Relaxed structures: Sr2BeAs2

In Sr2BeAs2, a fraction x of the Sr atoms was replaced by Ba. Every composition used one cell of 10 atoms with 4 of these sites, and the atoms and the lattice relaxed.

Sr2BeAs2 (Cmc21), relaxed in vdW-DF3-opt1 (Quantum ESPRESSO):
{"group": "Cmc2_1", "cell": {"a": 4.08, "b": 17.213, "c": 7.343}, "sites": [["As", "4a", 0, 0.156, 0.2885], ["As", "4a", 0, 0.4214, 0.206], ["Be", "4a", 0, 0.3789, 0.9192], ["Sr", "4a", 0, 0.0246, 0.9996], ["Sr", "4a", 0, 0.2125, 0.6965]]}

Sr2BeAs2 (Cmc21), relaxed in r2SCAN+SOC (our DFT code):
{"group": "Cmc2_1", "cell": {"a": 4.112, "b": 17.402, "c": 7.456}, "sites": [["As", "4a", 0, 0.1555, 0.209], ["As", "4a", 0, 0.4207, 0.2975], ["Be", "4a", 0, 0.3774, 0.577], ["Sr", "4a", 0, 0.0243, 0.5026], ["Sr", "4a", 0, 0.2125, 0.8042]]}

Sr2BeAs2 (Cmc21), relaxed in HSEsol (our DFT code):
{"group": "Cmc2_1", "cell": {"a": 4.077, "b": 17.151, "c": 7.396}, "sites": [["As", "4a", 0, 0.1555, 0.2084], ["As", "4a", 0, 0.4214, 0.2963], ["Be", "4a", 0, 0.3786, 0.5784], ["Sr", "4a", 0, 0.0247, 0.5019], ["Sr", "4a", 0, 0.2126, 0.8053]]}

BaSrBeAs2 (Cm), relaxed in r2SCAN (our DFT code):
{"group": "Cm", "cell": {"a": 17.927, "b": 4.165, "c": 7.726, "beta": 92.93}, "sites": [["As", "2a", 0.0829, 0.5, 0.1947], ["As", "2a", 0.1531, 0, 0.8078], ["As", "2a", 0.3457, 0.5, 0.288], ["As", "2a", 0.4213, 0, 0.7], ["Ba", "2a", 0.0274, 0, 0.4957], ["Ba", "2a", 0.2835, 0.5, 0.695], ["Be", "2a", 0.1206, 0.5, 0.9273], ["Be", "2a", 0.3755, 0, 0.4252], ["Sr", "2a", 0.2131, 0, 0.1903], ["Sr", "2a", 0.4769, 0.5, 0.9954]]}

BaSrBeAs2 (Cm), relaxed in PBEsol (our DFT code):
{"group": "Cm", "cell": {"a": 17.584, "b": 4.105, "c": 7.662, "beta": 92.86}, "sites": [["As", "2a", 0.0825, 0.5, 0.1972], ["As", "2a", 0.1527, 0, 0.808], ["As", "2a", 0.3468, 0.5, 0.2897], ["As", "2a", 0.4221, 0, 0.7032], ["Ba", "2a", 0.0282, 0, 0.4969], ["Ba", "2a", 0.2819, 0.5, 0.6899], ["Be", "2a", 0.1185, 0.5, 0.9243], ["Be", "2a", 0.3769, 0, 0.4245], ["Sr", "2a", 0.2147, 0, 0.1876], ["Sr", "2a", 0.4757, 0.5, 0.998]]}

BaSrBeAs2 (Cm), relaxed in vdW-DF3-opt1 (Quantum ESPRESSO):
{"group": "Cm", "cell": {"a": 17.726, "b": 4.125, "c": 7.622, "beta": 93.08}, "sites": [["As", "2a", 0.0777, 0.5, 0.2962], ["As", "2a", 0.154, 0, 0.715], ["As", "2a", 0.3465, 0.5, 0.1931], ["As", "2a", 0.4173, 0, 0.8023], ["Ba", "2a", 0.2172, 0, 0.3065], ["Ba", "2a", 0.4721, 0.5, 0.5029], ["Be", "2a", 0.1235, 0.5, 0.5775], ["Be", "2a", 0.3813, 0, 0.0766], ["Sr", "2a", 0.0241, 0, 0.0014], ["Sr", "2a", 0.2863, 0.5, 0.8091]]}

BaSrBeAs2 (Cm), relaxed in r2SCAN+SOC (our DFT code):
{"group": "Cm", "cell": {"a": 17.925, "b": 4.165, "c": 7.727, "beta": 92.93}, "sites": [["As", "2a", 0.0787, 0.5, 0.2999], ["As", "2a", 0.1542, 0, 0.712], ["As", "2a", 0.347, 0.5, 0.1922], ["As", "2a", 0.4171, 0, 0.8053], ["Ba", "2a", 0.2166, 0, 0.3052], ["Ba", "2a", 0.4726, 0.5, 0.5043], ["Be", "2a", 0.1245, 0.5, 0.5748], ["Be", "2a", 0.3793, 0, 0.0726], ["Sr", "2a", 0.0231, 0, 0.0046], ["Sr", "2a", 0.2868, 0.5, 0.8097]]}

BaSrBeAs2 (Cm), relaxed in HSE06 (our DFT code):
{"group": "Cm", "cell": {"a": 17.838, "b": 4.161, "c": 7.747, "beta": 92.79}, "sites": [["As", "2a", 0.0827, 0.5, 0.195], ["As", "2a", 0.1528, 0, 0.8079], ["As", "2a", 0.346, 0.5, 0.2901], ["As", "2a", 0.4213, 0, 0.7003], ["Ba", "2a", 0.0273, 0, 0.4955], ["Ba", "2a", 0.2833, 0.5, 0.6929], ["Be", "2a", 0.1206, 0.5, 0.9278], ["Be", "2a", 0.3756, 0, 0.4265], ["Sr", "2a", 0.2133, 0, 0.1885], ["Sr", "2a", 0.4771, 0.5, 0.9949]]}

BaSrBeAs2 (Cm), relaxed in HSEsol (our DFT code):
{"group": "Cm", "cell": {"a": 17.638, "b": 4.128, "c": 7.661, "beta": 92.8}, "sites": [["As", "2a", 0.0778, 0.5, 0.2984], ["As", "2a", 0.1542, 0, 0.7105], ["As", "2a", 0.3468, 0.5, 0.1925], ["As", "2a", 0.4178, 0, 0.8043], ["Ba", "2a", 0.2166, 0, 0.3068], ["Ba", "2a", 0.4721, 0.5, 0.504], ["Be", "2a", 0.1236, 0.5, 0.575], ["Be", "2a", 0.3805, 0, 0.0747], ["Sr", "2a", 0.0237, 0, 0.0036], ["Sr", "2a", 0.2868, 0.5, 0.8108]]}

Ba3SrBe2As4 (Cm), relaxed in PBEsol (our DFT code):
{"group": "Cm", "cell": {"a": 17.876, "b": 4.147, "c": 7.659, "beta": 90.45}, "sites": [["As", "2a", 0.078, 0.5, 0.2929], ["As", "2a", 0.1492, 0, 0.7005], ["As", "2a", 0.3479, 0.5, 0.2018], ["As", "2a", 0.4241, 0, 0.8114], ["Ba", "2a", 0.2149, 0, 0.3048], ["Ba", "2a", 0.2854, 0.5, 0.8073], ["Ba", "2a", 0.4721, 0.5, 0.5026], ["Be", "2a", 0.1186, 0.5, 0.5719], ["Be", "2a", 0.3842, 0, 0.0847], ["Sr", "2a", 0.0255, 0, 0.0026]]}

Ba3SrBe2As4 (Cm), relaxed in HSE06 (our DFT code):
{"group": "Cm", "cell": {"a": 18.185, "b": 4.203, "c": 7.732, "beta": 90.62}, "sites": [["As", "2a", 0.0787, 0.5, 0.2955], ["As", "2a", 0.1499, 0, 0.701], ["As", "2a", 0.3476, 0.5, 0.2029], ["As", "2a", 0.4233, 0, 0.814], ["Ba", "2a", 0.2134, 0, 0.3014], ["Ba", "2a", 0.2868, 0.5, 0.8053], ["Ba", "2a", 0.4737, 0.5, 0.5046], ["Be", "2a", 0.1204, 0.5, 0.5694], ["Be", "2a", 0.3821, 0, 0.0819], ["Sr", "2a", 0.0242, 0, 0.0047]]}

Ba2BeAs2 (Cmc21), relaxed in PBEsol (our DFT code):
{"group": "Cmc2_1", "cell": {"a": 4.155, "b": 18.015, "c": 7.864}, "sites": [["As", "4a", 0, 0.1513, 0.3041], ["As", "4a", 0, 0.4189, 0.1946], ["Ba", "4a", 0, 0.0285, 0.9984], ["Ba", "4a", 0, 0.2177, 0.6866], ["Be", "4a", 0, 0.3797, 0.926]]}

Ba2BeAs2 (Cmc21), relaxed in vdW-DF3-opt1 (Quantum ESPRESSO):
{"group": "Cmc2_1", "cell": {"a": 4.178, "b": 18.192, "c": 7.829}, "sites": [["As", "4a", 0, 0.1519, 0.3014], ["As", "4a", 0, 0.419, 0.1948], ["Ba", "4a", 0, 0.0284, 0.9986], ["Ba", "4a", 0, 0.2169, 0.6902], ["Be", "4a", 0, 0.3795, 0.9247]]}

Ba2BeAs2 (Cmc21), relaxed in r2SCAN+SOC (our DFT code):
{"group": "Cmc2_1", "cell": {"a": 4.224, "b": 18.389, "c": 7.934}, "sites": [["As", "4a", 0, 0.1519, 0.3029], ["As", "4a", 0, 0.4183, 0.1918], ["Ba", "4a", 0, 0.0276, 0.997], ["Ba", "4a", 0, 0.2163, 0.6902], ["Be", "4a", 0, 0.3782, 0.9278]]}

Ba2BeAs2 (Cmc21), relaxed in HSE06 (our DFT code):
{"group": "Cmc2_1", "cell": {"a": 4.22, "b": 18.263, "c": 7.961}, "sites": [["As", "4a", 0, 0.1516, 0.304], ["As", "4a", 0, 0.4182, 0.1924], ["Ba", "4a", 0, 0.0272, 0.9966], ["Ba", "4a", 0, 0.2166, 0.6876], ["Be", "4a", 0, 0.3782, 0.929]]}

Ba2BeAs2 (Cmc21), relaxed in HSEsol (our DFT code):
{"group": "Cmc2_1", "cell": {"a": 4.183, "b": 18.066, "c": 7.87}, "sites": [["As", "4a", 0, 0.1519, 0.3036], ["As", "4a", 0, 0.4189, 0.1933], ["Ba", "4a", 0, 0.0279, 0.9973], ["Ba", "4a", 0, 0.2165, 0.6885], ["Be", "4a", 0, 0.379, 0.9271]]}
